Relaxed point defects in Co2AlSi2 (P-3m1)

Each is one defect in a periodic cell, named by the atoms that it adds and removes. Nearby atoms may have rearranged, and its site needn't be the most stable one. Unless it was free, the lattice is the bulk crystal's, which may come from another functional.

Ge in place of one Co atom (Al14Co27GeSi28), relaxed in r2SCAN:
70
Lattice="3.8935 0 -9.1666 7.7871 6.7438 0 1.9468 -10.1157 0" pbc="T T T"
Al 9.738 3.374 -9.141
Ge 5.844 -7.866 -8.433
Co 7.787 -4.484 -8.426
Co 11.674 -4.488 -8.421
Co 5.852 -1.123 -8.425
Co 9.733 -1.132 -8.433
Co 7.789 2.238 -8.414
Co 11.697 2.256 -8.42
Si 9.732 -5.619 -7.567
Si 3.897 -2.239 -7.569
Si 7.787 -2.249 -7.581
Si 9.744 1.125 -7.571
Si 5.85 -5.298 -7.509
Si 11.411 -2.401 -7.513
Si 6.118 0.961 -7.504
Si 3.844 -4.478 -6.16
Si 7.847 -4.471 -6.163
Si 5.837 -1.187 -6.163
Si 9.686 -1.083 -6.185
Si 7.832 2.288 -6.157
Si 9.752 5.575 -6.159
Si 5.843 -7.869 -6.045
Co 5.848 -5.641 -5.338
Co 3.895 -2.255 -5.315
Co 7.784 -2.249 -5.333
Co 11.708 -2.238 -5.347
Co 5.822 1.137 -5.335
Co 9.731 1.138 -5.326
Co 7.799 4.501 -5.316
Al 3.892 -6.738 -4.582
Al 5.842 -3.384 -4.577
Al 9.745 -3.363 -4.58
Al 3.901 -0.007 -4.575
Al 7.781 0.004 -4.58
Al 5.851 3.377 -4.566
Al 9.737 3.379 -4.546
Co 9.742 -1.123 -3.902
Co 5.832 -7.871 -3.784
Co 3.893 -4.504 -3.828
Co 7.791 -4.484 -3.835
Co 1.95 -1.101 -3.827
Co 5.855 -1.127 -3.832
Co 7.797 2.238 -3.83
Si 3.905 -8.994 -2.969
Si 5.847 -5.616 -2.991
Si 7.782 -2.253 -2.981
Si 3.901 -2.246 -2.996
Si 5.844 1.124 -2.99
Si 9.735 1.134 -2.974
Si 7.786 4.5 -2.993
Si 9.739 -1.123 -1.74
Si 3.918 -4.477 -1.598
Si 7.798 -4.523 -1.601
Si 1.958 -1.147 -1.598
Si 5.818 -1.113 -1.602
Si 3.916 2.273 -1.575
Si 7.76 2.257 -1.599
Co 3.896 -2.245 -0.756
Co 7.796 4.441 -0.753
Co 1.95 -5.73 -0.657
Co 5.889 -5.581 -0.747
Co 7.887 -2.19 -0.661
Co 5.794 1.147 -0.746
Co 1.848 1.184 -0.646
Al 4.006 -6.676 -0.112
Al 1.959 -3.374 -0.065
Al 5.842 -3.36 -0.063
Al 3.888 -0.004 -0.062
Al 7.682 0.064 -0.12
Al 7.789 6.618 -0.12

Ge in place of one Al atom (Al13Co28GeSi28), relaxed in r2SCAN:
70
Lattice="3.8935 0 -9.1666 7.7871 6.7438 0 1.9468 -10.1157 0" pbc="T T T"
Al 7.787 -6.745 -9.165
Al 5.842 -3.365 -9.165
Al 9.742 -3.371 -9.165
Al 7.786 0.003 -9.166
Co 5.843 -7.9 -8.425
Co 7.79 -4.494 -8.427
Co 11.715 -4.477 -8.426
Co 5.813 -1.103 -8.425
Co 9.739 -1.125 -8.428
Co 7.787 2.251 -8.427
Co 11.686 2.253 -8.427
Si 5.847 -5.619 -7.572
Si 9.736 -5.614 -7.573
Si 7.788 -2.248 -7.572
Si 9.737 1.127 -7.573
Si 3.899 -2.294 -7.547
Si 11.643 -2.221 -7.549
Si 5.885 1.151 -7.545
Si 5.843 -7.872 -6.173
Si 3.898 -4.506 -6.174
Si 7.79 -4.495 -6.182
Si 5.842 -1.12 -6.173
Si 9.726 -1.116 -6.177
Si 7.8 2.258 -6.173
Si 9.742 5.623 -6.177
Co 5.841 -5.626 -5.329
Co 3.9 -2.247 -5.317
Co 7.786 -2.241 -5.331
Co 11.686 -2.247 -5.319
Co 5.845 1.126 -5.313
Co 9.737 1.128 -5.328
Co 7.795 4.499 -5.331
Al 3.894 -6.744 -4.582
Al 5.845 -3.374 -4.587
Al 9.735 -3.368 -4.588
Al 3.899 0 -4.576
Al 7.79 0.006 -4.577
Al 5.844 3.374 -4.582
Al 9.74 3.376 -4.582
Co 7.79 -4.494 -3.852
Co 5.84 -7.867 -3.833
Co 3.898 -4.497 -3.836
Co 1.948 -1.121 -3.845
Co 5.849 -1.127 -3.833
Co 9.735 -1.121 -3.847
Co 7.793 2.258 -3.835
Si 3.893 -8.991 -2.987
Si 5.835 -5.625 -2.991
Si 3.909 -2.252 -2.987
Si 7.793 -2.247 -2.991
Si 5.844 1.127 -2.982
Si 9.737 1.138 -2.99
Si 7.792 4.503 -2.991
Si 3.897 -4.495 -1.591
Si 7.749 -4.519 -1.619
Si 1.993 -1.146 -1.615
Si 5.846 -1.12 -1.591
Si 9.736 -1.074 -1.616
Si 3.898 2.246 -1.591
Si 7.788 2.251 -1.592
Co 1.948 -5.621 -0.737
Co 5.848 -5.618 -0.737
Co 7.82 -2.265 -0.74
Co 3.896 -2.243 -0.736
Co 1.921 1.11 -0.738
Co 5.844 1.126 -0.737
Co 7.791 4.532 -0.739
Ge 0.004 0.002 0
Al 7.792 -0.003 0
Al 5.847 3.377 0

Ge in place of one Si atom (Al14Co28GeSi27), relaxed in r2SCAN:
70
Lattice="3.8935 0 -9.1666 7.7871 6.7438 0 1.9468 -10.1157 0" pbc="T T T"
Co 5.84 -7.867 -8.468
Co 7.787 -4.494 -8.426
Co 11.678 -4.497 -8.425
Co 5.842 -1.125 -8.426
Co 9.732 -1.125 -8.426
Co 7.789 2.247 -8.425
Co 11.68 2.251 -8.425
Si 5.841 -5.579 -7.582
Si 9.733 -5.62 -7.571
Si 11.646 -2.267 -7.583
Si 3.894 -2.246 -7.571
Si 7.787 -2.247 -7.571
Si 5.876 1.105 -7.582
Si 9.736 1.124 -7.571
Ge 5.84 -7.869 -6.194
Si 3.892 -4.494 -6.178
Si 7.788 -4.495 -6.178
Si 5.84 -1.126 -6.178
Si 9.732 -1.124 -6.178
Si 7.789 2.247 -6.177
Si 9.732 5.617 -6.177
Co 5.841 -5.591 -5.319
Co 11.655 -2.263 -5.319
Co 3.892 -2.245 -5.325
Co 7.787 -2.248 -5.325
Co 5.866 1.109 -5.319
Co 9.738 1.124 -5.325
Co 7.786 4.492 -5.325
Al 3.889 -6.741 -4.56
Al 5.84 -3.365 -4.58
Al 9.728 -3.377 -4.58
Al 3.893 -0.005 -4.56
Al 7.793 -0.003 -4.58
Al 5.845 3.374 -4.56
Al 9.734 3.372 -4.584
Co 5.841 -7.867 -3.823
Co 3.892 -4.491 -3.84
Co 7.787 -4.494 -3.839
Co 1.944 -1.128 -3.84
Co 5.842 -1.124 -3.839
Co 9.732 -1.125 -3.841
Co 7.791 2.248 -3.839
Si 3.891 -8.995 -2.987
Si 5.84 -5.614 -2.984
Si 3.893 -2.249 -2.986
Si 7.786 -2.248 -2.988
Si 5.846 1.122 -2.984
Si 9.733 1.128 -2.988
Si 7.789 4.497 -2.986
Si 3.891 -4.497 -1.596
Si 7.787 -4.497 -1.595
Si 1.946 -1.125 -1.596
Si 5.841 -1.126 -1.596
Si 9.733 -1.124 -1.603
Si 3.894 2.247 -1.592
Si 7.787 2.249 -1.595
Co 1.947 -5.615 -0.747
Co 5.839 -5.621 -0.74
Co 7.782 -2.251 -0.746
Co 3.894 -2.248 -0.742
Co 1.951 1.12 -0.746
Co 5.844 1.124 -0.74
Co 7.786 4.497 -0.74
Al 3.894 -6.744 -0.001
Al 1.946 -3.368 -0.009
Al 5.837 -3.374 -0.009
Al -0.001 -0.001 0
Al 3.897 -0.001 -0.01
Al 7.787 0 0
Al 5.84 3.372 -0.003
